Relaxed point defects in Ga2Ge2O7 (C2/c)

Each is one defect in a periodic cell, named by the atoms that it adds and removes. Nearby atoms may have rearranged, and its site needn't be the most stable one. Unless it was free, the lattice is the bulk crystal's, which may come from another functional.

One interstitial Ge atom (Ga16Ge17O56, charge +4), relaxed in r2SCAN:
89
Lattice="3.5218 0 -9.2049 7.22 -7.9933 -0.0727 -7.22 -7.9933 0.0727" pbc="T T T"
Ga 9.355 -7.415 -9.073
Ga 5.819 -3.293 -9.143
Ga 5.79 -11.361 -8.962
O 0.405 -11.067 -8.487
O 4.576 -4.408 -8.475
O 3.953 -15.153 -8.404
O 8.154 -8.559 -8.35
O 3.946 -7.138 -8.198
O 0.283 -3.389 -8.086
O 1.634 -13.767 -7.998
O 4.54 -12.262 -8.013
O -2.006 -9.734 -7.961
O 5.199 -9.683 -7.974
O 1.514 -8.431 -7.968
O 1.591 -5.796 -7.741
Ge 4.851 -5.74 -7.446
Ge 4.546 -13.855 -7.339
Ge 1.026 -1.972 -7.267
Ge 1.09 -10.053 -7.223
O 2.637 -10.784 -6.902
Ge 2.641 -7.242 -6.903
O -1.05 -6.455 -6.925
O 6.331 -6.451 -6.888
O 2.64 -2.554 -6.9
Ge 4.187 -10.06 -6.586
Ge 0.734 -13.856 -6.466
Ge 4.255 -1.972 -6.538
Ge 0.427 -5.743 -6.36
O 3.69 -5.798 -6.062
O 3.647 -13.768 -5.806
O 0.748 -12.272 -5.774
O 0.079 -9.686 -5.833
O 7.285 -9.737 -5.845
O 3.767 -8.433 -5.843
O 4.997 -3.391 -5.719
O 1.333 -7.142 -5.611
O -2.869 -8.557 -5.456
O 1.329 -15.161 -5.409
O 4.871 -11.066 -5.315
O 0.699 -4.414 -5.328
Ga -0.509 -11.363 -4.844
Ga -4.075 -7.417 -4.734
Ga -0.541 -3.293 -4.663
Ga 4.009 -4.682 -4.541
Ga 3.99 -12.584 -4.366
Ga 0.516 -8.483 -4.421
Ga 7.597 -8.514 -4.447
Ga 4.061 -7.959 -3.967
O 6.027 -7.53 -3.853
O -1.379 -12.757 -3.755
O 2.249 -8.77 -3.677
O 2.998 -3.449 -3.678
O -5.045 -8.654 -3.57
O -0.709 -7.424 -3.61
O -1.485 -4.634 -3.563
O 2.658 -11.725 -3.456
O -0.123 -10.177 -3.435
O 3.483 -6.242 -3.419
O -3.672 -6.262 -3.277
O -0.171 -2.086 -3.294
Ge 6.397 -6.088 -2.792
Ge 2.727 -10.174 -2.702
Ge -4.287 -9.997 -2.693
Ge -0.709 -5.967 -2.666
O 4.427 -9.439 -2.625
O 0.88 -14.239 -2.308
O 0.878 -5.312 -2.298
O -2.671 -9.44 -1.978
Ge -0.969 -10.173 -1.898
Ge 6.043 -9.994 -1.909
Ge 2.467 -5.969 -1.934
Ge -4.64 -6.086 -1.813
O 5.435 -6.259 -1.324
O 1.927 -2.088 -1.308
O 1.879 -10.177 -1.167
O -1.726 -6.24 -1.182
O -0.898 -11.718 -1.134
O 6.802 -8.653 -1.032
O 2.467 -7.429 -0.995
O 3.242 -4.637 -1.035
O -0.492 -8.765 -0.93
O -1.247 -3.444 -0.921
O 3.133 -12.761 -0.84
O -4.272 -7.53 -0.753
Ga -2.305 -7.957 -0.639
Ga -2.233 -12.583 -0.234
Ga -5.839 -8.513 -0.156
Ga 1.239 -8.481 -0.179
Ga -2.253 -4.681 -0.058

One interstitial Ge atom (Ga16Ge17O56, charge +2), loosely relaxed in r2SCAN:
89
Lattice="3.5218 0 -9.2049 7.22 -7.9933 -0.0727 -7.22 -7.9933 0.0727" pbc="T T T"
Ga 5.787 -11.418 -9.094
Ga 9.346 -7.389 -9.064
Ga 5.726 -3.45 -9.141
Ga 2.236 -7.476 -8.918
O 4.533 -12.585 -8.519
O 0.292 -11.305 -8.359
O 4.554 -4.639 -8.446
O 8.129 -8.48 -8.276
O 3.973 -7.381 -8.168
O 0.276 -3.381 -8.153
O -3.314 -7.304 -8.137
O 1.567 -13.75 -8.025
O -2.139 -9.874 -7.983
O 5.285 -9.819 -8.01
O 1.248 -8.81 -7.979
O 1.502 -5.885 -7.945
Ge 4.582 -13.856 -7.368
Ge 8.186 -9.956 -7.38
Ge -0.485 -8.282 -7.387
Ge 4.661 -5.959 -7.339
O 2.881 -10.86 -6.965
Ge 1.193 -10.543 -7.045
O 2.568 -2.619 -6.971
O 6.247 -6.373 -6.704
O -0.981 -6.133 -6.638
Ge 0.687 -13.844 -6.5
Ge 4.37 -10.015 -6.499
Ge 4.133 -2.033 -6.514
Ge 0.743 -5.74 -6.343
O 3.654 -13.74 -5.854
O 0.731 -12.146 -5.861
O 0.078 -9.685 -5.87
O 3.622 -5.804 -5.89
O 7.318 -9.742 -5.844
O 4.984 -3.376 -5.707
O 5.123 -11.371 -5.624
O 1.361 -15.098 -5.45
O 4.269 -8.614 -5.511
O -2.899 -8.548 -5.542
O 1.291 -7.241 -5.524
O 0.952 -4.381 -5.329
Ga -0.572 -11.364 -4.751
Ga 3.101 -7.413 -4.836
Ga -4.057 -7.365 -4.736
Ga -0.411 -3.368 -4.683
Ga 7.621 -8.501 -4.459
Ga 3.999 -4.609 -4.458
Ga 4.069 -12.55 -4.425
Ga 0.38 -8.497 -4.301
O 2.783 -11.396 -3.851
O 2.952 -3.273 -3.837
O -1.414 -12.708 -3.697
O 6.313 -7.494 -3.735
O -0.93 -7.434 -3.66
O -5.054 -8.572 -3.55
O 2.124 -8.628 -3.616
O -1.441 -4.607 -3.513
O -0.247 -10.119 -3.404
O 3.426 -6.177 -3.44
O -3.678 -6.18 -3.307
O -0.13 -2.133 -3.316
Ge 2.874 -10.032 -2.786
Ge 6.508 -6.057 -2.805
Ge -4.303 -9.94 -2.67
Ge -0.767 -6.024 -2.66
O 0.949 -13.534 -2.469
O 0.881 -5.496 -2.374
O 4.467 -9.466 -2.339
O -2.746 -9.343 -2.102
Ge 6.074 -10.027 -1.935
Ge 2.483 -6.044 -1.929
Ge -1.129 -9.981 -1.843
Ge -4.679 -6.039 -1.834
O 1.935 -10.178 -1.278
O 5.566 -6.171 -1.303
O 1.915 -2.152 -1.279
O 3.216 -4.616 -1.152
O 3.273 -12.638 -1.066
O -1.627 -6.213 -1.11
O -0.993 -11.476 -1.001
O 6.759 -8.628 -1.046
O -0.343 -8.659 -0.944
O 2.629 -7.395 -0.861
O -1.019 -3.417 -0.828
O -4.638 -7.413 -0.746
Ga -2.264 -12.564 -0.307
Ga -5.963 -8.577 -0.214
Ga 1.429 -8.582 -0.201
Ga -2.222 -4.593 -0.145

One interstitial Ge atom (Ga16Ge17O56, charge +3, atomic moments summing to 0.7 μB), relaxed in r2SCAN:
89
Lattice="3.5218 0 -9.2049 7.22 -7.9933 -0.0727 -7.22 -7.9933 0.0727" pbc="T T T"
Ga 9.352 -7.415 -9.076
Ga 5.818 -3.287 -9.148
Ga 5.794 -11.359 -8.963
O 0.402 -11.078 -8.481
O 4.577 -4.4 -8.472
O 3.947 -15.155 -8.4
O 8.144 -8.551 -8.347
O 3.952 -7.136 -8.209
O 0.285 -3.382 -8.082
O 1.64 -13.764 -7.997
O 4.543 -12.263 -8.018
O -2.003 -9.726 -7.967
O 5.205 -9.685 -7.975
O 1.512 -8.435 -7.967
O 1.588 -5.793 -7.736
Ge 4.853 -5.741 -7.454
Ge 4.543 -13.855 -7.339
Ge 1.021 -1.963 -7.261
Ge 1.09 -10.054 -7.223
O 2.636 -10.794 -6.903
Ge 2.641 -7.247 -6.904
O -1.053 -6.454 -6.919
O 6.336 -6.451 -6.896
O 2.641 -2.535 -6.902
Ge 4.187 -10.063 -6.588
Ge 0.74 -13.858 -6.465
Ge 4.261 -1.963 -6.543
Ge 0.426 -5.744 -6.352
O 3.694 -5.796 -6.069
O 3.643 -13.766 -5.806
O 0.745 -12.276 -5.765
O 0.074 -9.686 -5.832
O 7.283 -9.728 -5.837
O 3.77 -8.438 -5.846
O 4.995 -3.383 -5.723
O 1.327 -7.141 -5.601
O -2.859 -8.551 -5.456
O 1.337 -15.165 -5.415
O 4.875 -11.076 -5.321
O 0.701 -4.406 -5.328
Ga -0.514 -11.361 -4.842
Ga -4.07 -7.417 -4.729
Ga -0.539 -3.287 -4.659
Ga 3.999 -4.681 -4.547
Ga 3.993 -12.586 -4.364
Ga 0.512 -8.482 -4.417
Ga 7.596 -8.505 -4.433
Ga 4.065 -7.966 -3.969
O 6.026 -7.525 -3.858
O -1.396 -12.741 -3.748
O 2.246 -8.774 -3.677
O 2.964 -3.457 -3.701
O -5.043 -8.653 -3.57
O -0.719 -7.424 -3.608
O -1.482 -4.629 -3.558
O 2.649 -11.73 -3.468
O -0.114 -10.182 -3.432
O 3.479 -6.242 -3.428
O -3.659 -6.265 -3.274
O -0.168 -2.088 -3.285
Ge 6.393 -6.081 -2.794
Ge 2.723 -10.181 -2.705
Ge -4.288 -10.007 -2.703
Ge -0.712 -5.968 -2.66
O 4.425 -9.455 -2.613
O 0.88 -14.239 -2.312
O 0.878 -5.316 -2.294
O -2.671 -9.455 -1.988
Ge -0.967 -10.182 -1.896
Ge 6.042 -10.005 -1.899
Ge 2.47 -5.97 -1.94
Ge -4.638 -6.079 -1.811
O 5.423 -6.26 -1.325
O 1.923 -2.088 -1.316
O 1.869 -10.182 -1.17
O -1.723 -6.239 -1.174
O -0.888 -11.726 -1.124
O 6.799 -8.654 -1.029
O 2.477 -7.429 -0.996
O 3.24 -4.632 -1.041
O -0.49 -8.769 -0.931
O -1.217 -3.453 -0.901
O 3.146 -12.746 -0.844
O -4.271 -7.526 -0.748
Ga -2.31 -7.963 -0.638
Ga -2.235 -12.584 -0.234
Ga -5.838 -8.505 -0.168
Ga 1.242 -8.481 -0.185
Ga -2.246 -4.68 -0.052

O in place of one Ga atom (Ga15Ge16O57, charge +1), loosely relaxed in r2SCAN:
88
Lattice="3.5218 0 -9.2049 7.22 -7.9933 -0.0727 -7.22 -7.9933 0.0727" pbc="T T T"
Ga 5.736 -11.414 -9.069
Ga 9.386 -7.439 -9.062
Ga 5.902 -3.392 -9.137
Ga 2.11 -7.4 -9.017
O 8.151 -8.67 -8.546
O 4.519 -12.591 -8.41
O 0.953 -8.61 -8.321
O 3.902 -7.197 -8.348
O 0.33 -11.384 -8.159
O -3.328 -7.403 -8.061
O 0.233 -3.386 -8.137
O 1.631 -13.827 -7.981
O 5.154 -9.809 -8.033
O 1.518 -5.817 -7.963
O 4.565 -4.347 -8.047
O -2.021 -9.852 -7.949
Ge 4.601 -13.954 -7.356
Ge 8.157 -9.953 -7.396
Ge 1.068 -10 -7.298
Ge 4.633 -6.019 -7.271
O 6.301 -6.454 -7.198
Ge 4.174 -2.848 -7.002
O 2.657 -10.582 -6.849
O -1.046 -6.538 -6.732
O 2.547 -2.408 -6.702
Ge 7.899 -6.014 -6.554
Ge 4.264 -9.964 -6.495
Ge 0.6 -5.974 -6.438
O 3.59 -13.662 -5.9
O 7.251 -9.814 -5.878
O 8.532 -7.518 -5.885
O 0.109 -9.846 -5.801
O 3.715 -5.745 -5.792
O 4.329 -8.418 -5.708
O 4.997 -11.305 -5.585
O 1.389 -7.351 -5.612
O 4.936 -3.253 -5.478
O 0.671 -12.65 -5.421
O 0.749 -4.583 -5.422
O -3.047 -8.192 -5.145
O -3.906 -7.436 -4.823
Ga 3.123 -7.409 -4.802
Ga -0.458 -11.417 -4.737
Ga -0.462 -3.407 -4.738
Ga 7.65 -8.529 -4.511
Ga 3.999 -12.573 -4.411
Ga 0.433 -8.592 -4.414
Ga 4.005 -4.558 -4.299
O 6.364 -7.388 -3.887
O 2.745 -11.429 -3.765
O -0.793 -7.416 -3.748
O 2.745 -3.426 -3.657
O 2.181 -8.659 -3.648
O -1.461 -12.612 -3.514
O -1.453 -4.609 -3.548
O -0.156 -10.161 -3.358
O -5.167 -8.516 -3.409
O 3.4 -6.17 -3.392
O -0.128 -2.172 -3.34
O -3.572 -6.14 -3.234
Ge -0.7 -14.039 -2.732
Ge 2.891 -10.039 -2.75
Ge -4.357 -9.928 -2.714
Ge -0.763 -6.026 -2.713
O 0.925 -13.498 -2.363
O 4.531 -9.507 -2.418
O -2.71 -9.389 -2.4
O 0.834 -5.474 -2.185
Ge -1.136 -9.982 -1.88
Ge 2.458 -6.067 -1.888
Ge -4.686 -6.052 -1.85
Ge -1.085 -2.025 -1.842
O 1.931 -10.171 -1.257
O 5.595 -6.191 -1.284
O -1.685 -6.149 -1.194
O 2.008 -2.127 -1.231
O 3.217 -12.612 -1.06
O 6.882 -8.615 -1.085
O -0.397 -8.612 -1.004
O 2.613 -7.507 -0.959
O 3.218 -4.733 -0.962
O -1.067 -11.361 -0.844
O -4.605 -7.348 -0.699
O -1.022 -3.35 -0.705
Ga -2.19 -12.611 -0.177
Ga 1.35 -8.576 -0.231
Ga -2.291 -4.567 -0.177
Ga -5.84 -8.542 -0.116

O in place of one Ga atom (Ga15Ge16O57, charge -1, atomic moments summing to 1.8 μB), loosely relaxed in r2SCAN:
88
Lattice="3.5218 0 -9.2049 7.22 -7.9933 -0.0727 -7.22 -7.9933 0.0727" pbc="T T T"
Ga 5.772 -11.401 -9.067
Ga 9.389 -7.409 -9.063
Ga 5.792 -3.431 -9.063
Ga 2.113 -7.392 -8.979
O 8.159 -8.672 -8.586
O 4.542 -12.582 -8.478
O 0.928 -8.58 -8.289
O 3.878 -7.249 -8.254
O 0.281 -11.369 -8.16
O 4.502 -4.376 -8.167
O -3.324 -7.364 -8.103
O 0.264 -3.347 -8.113
O 1.563 -13.826 -8.001
O 5.17 -9.796 -8.012
O -1.987 -9.771 -7.934
O 1.52 -5.801 -7.941
Ge 8.158 -9.893 -7.367
Ge 4.558 -13.895 -7.347
Ge 1.043 -9.999 -7.307
Ge 4.62 -5.918 -7.333
O 6.258 -6.439 -7.097
O 2.651 -10.574 -6.938
O -1.06 -6.486 -6.757
O 2.55 -2.434 -6.737
Ge 4.248 -2.248 -6.659
Ge 4.255 -10.001 -6.488
Ge 7.902 -6.059 -6.528
Ge 0.58 -5.949 -6.428
O 3.524 -13.617 -5.981
O 7.24 -9.824 -5.861
O 8.514 -7.566 -5.918
O 0.124 -9.856 -5.778
O 3.716 -5.786 -5.802
O 4.989 -11.355 -5.631
O 4.298 -8.541 -5.56
O 1.357 -7.342 -5.602
O 5.018 -3.358 -5.558
O -2.632 -8.66 -5.462
O 0.729 -12.665 -5.414
O 0.745 -4.57 -5.399
O -3.584 -7.923 -5.059
Ga 3.108 -7.404 -4.821
Ga -0.411 -11.456 -4.72
Ga -0.519 -3.415 -4.744
Ga 7.705 -8.523 -4.507
Ga 3.914 -12.692 -4.445
Ga 0.42 -8.586 -4.384
Ga 4.013 -4.592 -4.343
O 6.404 -7.381 -3.87
O 2.777 -11.372 -3.815
O -0.796 -7.448 -3.678
O 2.814 -3.388 -3.717
O 2.151 -8.626 -3.61
O -1.496 -4.638 -3.586
O -1.455 -12.631 -3.53
O 3.391 -6.174 -3.391
O -0.199 -2.181 -3.359
O -0.179 -10.172 -3.345
O -5.211 -8.565 -3.327
O -3.639 -6.148 -3.25
Ge 2.894 -10.019 -2.755
Ge -0.675 -14.036 -2.714
Ge -4.381 -9.939 -2.675
Ge -0.8 -6.012 -2.715
O 4.497 -9.419 -2.36
O 0.922 -13.459 -2.293
O -2.737 -9.406 -2.308
O 0.824 -5.437 -2.272
Ge -1.151 -9.992 -1.857
Ge 6.107 -9.986 -1.93
Ge -4.65 -6.018 -1.859
Ge 2.429 -6.028 -1.9
O 5.572 -6.185 -1.294
O 1.941 -10.148 -1.25
O -1.652 -6.139 -1.157
O 1.986 -2.161 -1.185
O 6.881 -8.597 -1.101
O 3.252 -12.576 -1.042
O -0.409 -8.637 -0.959
O 3.199 -4.686 -1.004
O 2.551 -7.431 -0.909
O -1.085 -11.391 -0.849
O -1.036 -3.347 -0.77
O -4.585 -7.309 -0.686
Ga -2.249 -12.601 -0.178
Ga 1.337 -8.565 -0.197
Ga -5.829 -8.51 -0.162
Ga -2.265 -4.537 -0.143

O in place of one Ga atom (Ga15Ge16O57, charge -3), loosely relaxed in r2SCAN:
88
Lattice="3.5218 0 -9.2049 7.22 -7.9933 -0.0727 -7.22 -7.9933 0.0727" pbc="T T T"
Ga 9.411 -7.408 -9.111
Ga 5.671 -3.444 -9.075
Ga 5.933 -11.303 -8.963
Ga 2.054 -7.447 -8.976
O 8.21 -8.693 -8.651
O 4.685 -12.535 -8.474
O 4.415 -4.558 -8.363
O 0.251 -11.409 -8.272
O 0.835 -8.593 -8.262
O 3.815 -7.355 -8.248
O 1.504 -13.847 -8.074
O -3.308 -7.303 -8.141
O -2.023 -9.817 -7.951
O 5.275 -9.711 -8.014
O 0.439 -3.266 -8.033
O 1.493 -5.821 -7.898
Ge 1.063 -10.08 -7.4
Ge 4.549 -5.981 -7.372
Ge 4.524 -13.841 -7.338
Ge 8.356 -9.754 -7.275
O 2.737 -10.55 -7.152
O 6.201 -6.484 -7.124
O -1.116 -6.351 -6.659
Ge 4.265 -9.897 -6.552
Ge 7.867 -6.155 -6.594
O 2.775 -2.119 -6.623
Ge 0.564 -5.938 -6.398
Ge -2.712 -9.87 -6.298
O 8.519 -7.682 -6.067
O 3.44 -13.555 -6.015
O 3.6 -5.844 -5.873
O 0.278 -10.104 -5.825
O 7.308 -9.857 -5.841
O 1.18 -7.446 -5.683
O 5.025 -3.476 -5.703
O 4.977 -11.24 -5.642
O 4.232 -8.453 -5.614
O 0.704 -12.85 -5.373
O -1.98 -8.68 -5.284
O 0.767 -4.583 -5.342
Ga -0.465 -11.582 -4.794
Ga 2.883 -7.488 -4.821
Ga -0.155 -8.634 -4.662
Ga -0.5 -3.408 -4.729
Ga 3.917 -12.562 -4.57
Ga 7.814 -8.554 -4.517
Ga 3.944 -4.622 -4.474
O 6.514 -7.414 -3.906
O 2.082 -8.823 -3.782
O 2.859 -3.356 -3.767
O 2.728 -11.535 -3.66
O -1.524 -12.745 -3.599
O -1.583 -4.583 -3.634
O 3.145 -6.147 -3.489
O -0.324 -10.25 -3.429
O -5.085 -8.536 -3.399
O -0.114 -7.441 -3.308
O -2.606 -6.965 -3.265
O -3.764 -6.068 -3.254
O -0.144 -2.178 -3.35
Ge 2.865 -10.029 -2.803
Ge 6.535 -6.079 -2.817
Ge -4.371 -9.939 -2.683
Ge -0.997 -6.05 -2.748
O 4.511 -9.467 -2.458
O 0.904 -13.469 -2.256
O 0.595 -5.169 -2.268
O -2.788 -9.541 -2.039
Ge 2.142 -5.929 -2.02
Ge -1.156 -10.128 -1.867
Ge 6.124 -9.955 -1.947
Ge -4.687 -5.935 -1.7
O 5.505 -6.261 -1.373
O 1.991 -10.158 -1.238
O 1.914 -2.164 -1.229
O 6.915 -8.549 -1.149
O 2.36 -7.363 -1.062
O 3.078 -4.688 -1.088
O 3.337 -12.546 -0.96
O -1.076 -11.599 -0.954
O -1.595 -6.085 -1.037
O -0.488 -8.82 -0.856
O -4.57 -7.317 -0.665
O -1.007 -3.257 -0.735
Ga -2.389 -12.674 -0.302
Ga 1.289 -8.577 -0.277
Ga -5.813 -8.549 -0.133
Ga -2.138 -4.499 -0.054

O in place of one Ga atom (Ga15Ge16O57, charge +2, atomic moments summing to 0.9 μB), loosely relaxed in r2SCAN:
88
Lattice="3.5218 0 -9.2049 7.22 -7.9933 -0.0727 -7.22 -7.9933 0.0727" pbc="T T T"
Ga 5.895 -3.401 -9.161
Ga 5.719 -11.395 -9.081
Ga 2.078 -7.411 -9.032
Ga 9.423 -7.392 -9.046
O 4.542 -12.606 -8.421
O 3.861 -7.212 -8.351
O 0.923 -8.616 -8.333
O 0.318 -11.395 -8.162
O 8.157 -8.424 -8.15
O 0.258 -3.299 -8.226
O -3.307 -7.396 -8.06
O 4.525 -4.327 -8.079
O 1.663 -13.768 -7.992
O 5.155 -9.8 -8.039
O 1.504 -5.813 -7.977
O -1.996 -9.854 -7.947
Ge 4.629 -13.958 -7.352
Ge 1.06 -10.003 -7.311
Ge 8.169 -9.982 -7.339
O 6.258 -6.383 -7.289
Ge 4.576 -5.998 -7.309
Ge 4.19 -2.848 -7.011
O 2.655 -10.583 -6.865
O -1.032 -6.568 -6.731
O 2.574 -2.379 -6.7
Ge 7.835 -5.952 -6.643
Ge 4.257 -9.957 -6.507
Ge 0.608 -5.991 -6.442
O 8.463 -7.511 -5.99
O 3.626 -13.699 -5.885
O 0.119 -9.866 -5.804
O 7.25 -9.845 -5.843
O 3.699 -5.748 -5.806
O 4.351 -8.43 -5.687
O 4.996 -11.308 -5.604
O 1.401 -7.364 -5.623
O 0.739 -4.565 -5.473
O 4.946 -3.279 -5.494
O 0.678 -12.699 -5.387
O -2.802 -8.218 -4.985
O -3.716 -7.496 -4.777
Ga 3.13 -7.413 -4.809
Ga -0.458 -11.428 -4.742
Ga -0.473 -3.433 -4.727
Ga 4.005 -12.547 -4.455
Ga 7.617 -8.57 -4.487
Ga 0.448 -8.605 -4.425
Ga 3.989 -4.559 -4.31
O 6.375 -7.382 -3.903
O -0.758 -7.408 -3.753
O 2.759 -11.448 -3.745
O 2.192 -8.669 -3.652
O 2.725 -3.42 -3.694
O -1.474 -12.61 -3.519
O -5.178 -8.518 -3.458
O -1.465 -4.631 -3.55
O -0.17 -10.158 -3.375
O 3.406 -6.18 -3.394
O -0.168 -2.179 -3.329
O -3.553 -6.144 -3.194
Ge 6.505 -6.038 -2.817
Ge 2.879 -10.044 -2.74
Ge -4.383 -9.932 -2.733
Ge -0.736 -6.031 -2.705
O 0.919 -13.493 -2.398
O -2.735 -9.389 -2.408
O 4.495 -9.509 -2.292
O 0.851 -5.475 -2.17
Ge -1.151 -9.972 -1.9
Ge 2.474 -6.088 -1.883
Ge -4.729 -6.051 -1.809
Ge -1.101 -2.052 -1.824
O 1.888 -10.176 -1.272
O 5.597 -6.192 -1.289
O 1.974 -2.134 -1.253
O -1.704 -6.157 -1.215
O 3.215 -12.619 -1.062
O 6.827 -8.653 -1.012
O -0.419 -8.602 -1.023
O 3.23 -4.73 -0.987
O -1.053 -11.352 -0.865
O 2.623 -7.519 -0.936
O -4.623 -7.38 -0.715
O -0.995 -3.384 -0.707
Ga -2.188 -12.582 -0.202
Ga 1.321 -8.571 -0.241
Ga -2.281 -4.578 -0.194
Ga -5.851 -8.565 -0.102

O in place of one Ga atom (Ga15Ge16O57, charge -2, atomic moments summing to 0.9 μB), loosely relaxed in r2SCAN:
88
Lattice="3.5218 0 -9.2049 7.22 -7.9933 -0.0727 -7.22 -7.9933 0.0727" pbc="T T T"
Ga 9.407 -7.397 -9.102
Ga 5.742 -3.428 -9.084
Ga 5.827 -11.37 -8.994
Ga 2.095 -7.397 -8.973
O 8.205 -8.687 -8.656
O 4.594 -12.552 -8.409
O 0.898 -8.57 -8.264
O 4.446 -4.468 -8.314
O 0.257 -11.377 -8.185
O 3.855 -7.289 -8.231
O -3.322 -7.343 -8.119
O 0.329 -3.279 -8.081
O 1.547 -13.832 -8.03
O -2.019 -9.814 -7.972
O 5.187 -9.775 -7.984
O 1.468 -5.815 -7.923
Ge 4.608 -5.918 -7.358
Ge 4.51 -13.887 -7.302
Ge 1.034 -10.019 -7.332
Ge 8.231 -9.793 -7.318
O 6.248 -6.412 -7.115
O 2.657 -10.571 -6.995
O -1.117 -6.468 -6.671
O 2.618 -2.379 -6.745
Ge 4.316 -2.129 -6.557
Ge 4.242 -10.004 -6.482
Ge 7.917 -6.103 -6.543
Ge 0.54 -5.965 -6.408
O 3.411 -13.587 -5.99
O 8.451 -7.683 -6.045
O 0.169 -9.921 -5.775
O 7.241 -9.852 -5.849
O 3.68 -5.817 -5.835
O 5.065 -3.498 -5.706
O 4.967 -11.365 -5.626
O 1.312 -7.372 -5.602
O 4.27 -8.558 -5.535
O 0.731 -12.759 -5.358
O 0.733 -4.603 -5.358
O -2.338 -8.815 -5.346
O -3.344 -7.966 -5.034
Ga -0.429 -11.508 -4.753
Ga 3.061 -7.412 -4.826
Ga -0.525 -3.423 -4.744
Ga 7.719 -8.544 -4.509
Ga 3.88 -12.7 -4.441
Ga 0.364 -8.614 -4.39
Ga 4.011 -4.585 -4.412
O 6.452 -7.359 -3.893
O 2.767 -11.358 -3.808
O 2.9 -3.286 -3.805
O 2.112 -8.633 -3.604
O -0.766 -7.46 -3.586
O -1.518 -4.635 -3.591
O -1.476 -12.641 -3.537
O -0.217 -10.202 -3.363
O 3.336 -6.15 -3.426
O -0.192 -2.178 -3.362
O -5.212 -8.504 -3.321
O -3.643 -6.113 -3.191
Ge -0.661 -14.023 -2.724
Ge 2.883 -10.009 -2.743
Ge -4.358 -9.877 -2.699
Ge -0.821 -5.991 -2.695
O 4.5 -9.403 -2.399
O 0.806 -5.385 -2.291
O 0.905 -13.425 -2.222
O -2.741 -9.359 -2.223
Ge -1.16 -9.998 -1.859
Ge 6.105 -9.968 -1.939
Ge 2.395 -6.012 -1.919
Ge -4.654 -5.98 -1.812
O 5.551 -6.185 -1.327
O 1.957 -10.142 -1.221
O 1.987 -2.153 -1.224
O 6.894 -8.578 -1.129
O -1.63 -6.11 -1.115
O 3.268 -12.551 -0.983
O 3.182 -4.669 -1.043
O -1.102 -11.402 -0.854
O -0.419 -8.663 -0.934
O 2.516 -7.418 -0.929
O -1.027 -3.358 -0.828
O -4.592 -7.298 -0.667
Ga -2.286 -12.609 -0.206
Ga 1.323 -8.565 -0.186
Ga -5.819 -8.518 -0.155
Ga -2.243 -4.497 -0.091

O in place of one Ge atom (Ga16Ge15O57, charge +2), loosely relaxed in r2SCAN:
88
Lattice="3.5218 0 -9.2049 7.22 -7.9933 -0.0727 -7.22 -7.9933 0.0727" pbc="T T T"
Ga 9.349 -7.452 -9.066
Ga 5.75 -3.391 -9.074
Ga 5.737 -11.384 -8.977
Ga 2.173 -7.47 -8.983
O 8.125 -8.622 -8.435
O 4.577 -4.619 -8.428
O 4.552 -12.534 -8.28
O 0.347 -11.302 -8.304
O 0.84 -8.509 -8.324
O 0.306 -3.411 -8.311
O 3.911 -7.391 -8.207
O -3.276 -7.294 -8.23
O -2.025 -9.789 -7.963
O 1.582 -13.851 -7.94
O 5.278 -9.797 -7.946
O 1.624 -5.851 -7.946
Ge 1.031 -9.936 -7.357
Ge 4.658 -5.993 -7.373
Ge 1.01 -2.024 -7.348
Ge -2.572 -5.972 -7.235
O 2.687 -10.441 -7.072
O 2.646 -2.592 -7.052
O 6.253 -6.581 -6.92
O -0.974 -6.574 -6.849
Ge 4.27 -9.956 -6.47
Ge 0.639 -5.981 -6.472
Ge 7.868 -6.039 -6.487
Ge 4.215 -1.98 -6.546
O 7.357 -9.824 -5.883
O 3.671 -5.843 -5.896
O 3.693 -13.818 -5.808
O 0.1 -9.843 -5.849
O 8.671 -7.418 -5.694
O 4.962 -3.386 -5.75
O 4.98 -11.349 -5.614
O 1.358 -7.353 -5.585
O 0.731 -12.597 -5.455
O 0.736 -4.535 -5.54
O -2.899 -8.61 -5.416
O 4.362 -8.588 -5.413
Ga -0.536 -11.442 -4.87
Ga 3.111 -7.418 -4.815
Ga -0.475 -3.409 -4.783
Ga -4.056 -7.417 -4.659
Ga 3.892 -4.561 -4.543
Ga 4.003 -12.569 -4.383
Ga 0.392 -8.589 -4.444
Ga 7.691 -8.563 -4.45
O 2.708 -3.355 -3.883
O 2.786 -11.406 -3.727
O 6.823 -7.13 -3.683
O -1.624 -12.562 -3.641
O 2.11 -8.627 -3.592
O -0.851 -7.576 -3.57
O -1.435 -4.668 -3.613
O -0.148 -10.23 -3.444
O -5.021 -8.596 -3.442
O 3.421 -6.16 -3.441
O -0.214 -2.107 -3.4
O -3.594 -6.207 -3.277
Ge 2.899 -2.056 -2.769
Ge 2.888 -9.989 -2.749
Ge -0.741 -6.055 -2.739
Ge -0.9 -13.822 -2.64
O 0.884 -5.455 -2.446
O 4.487 -9.376 -2.339
Ge -1.024 -10.043 -1.952
Ge 6.086 -9.977 -1.952
O -2.725 -9.726 -2.014
Ge 2.462 -6.019 -1.943
O 0.154 -12.573 -1.705
O -4.634 -6.031 -1.528
O 5.357 -6.254 -1.277
O 1.954 -2.095 -1.25
O 1.987 -10.204 -1.212
O -1.564 -6.194 -1.163
O -0.875 -11.707 -1.082
O 6.849 -8.61 -1.083
O 3.193 -4.601 -1.108
O -4.022 -4.921 -0.98
O -0.368 -8.838 -0.86
O 2.558 -7.391 -0.897
O -1.002 -3.425 -0.938
O -4.437 -7.101 -0.718
Ga -5.87 -8.559 -0.158
Ga 1.421 -8.584 -0.159
Ga -2.358 -12.683 -0.136
Ga -2.07 -4.623 -0.125
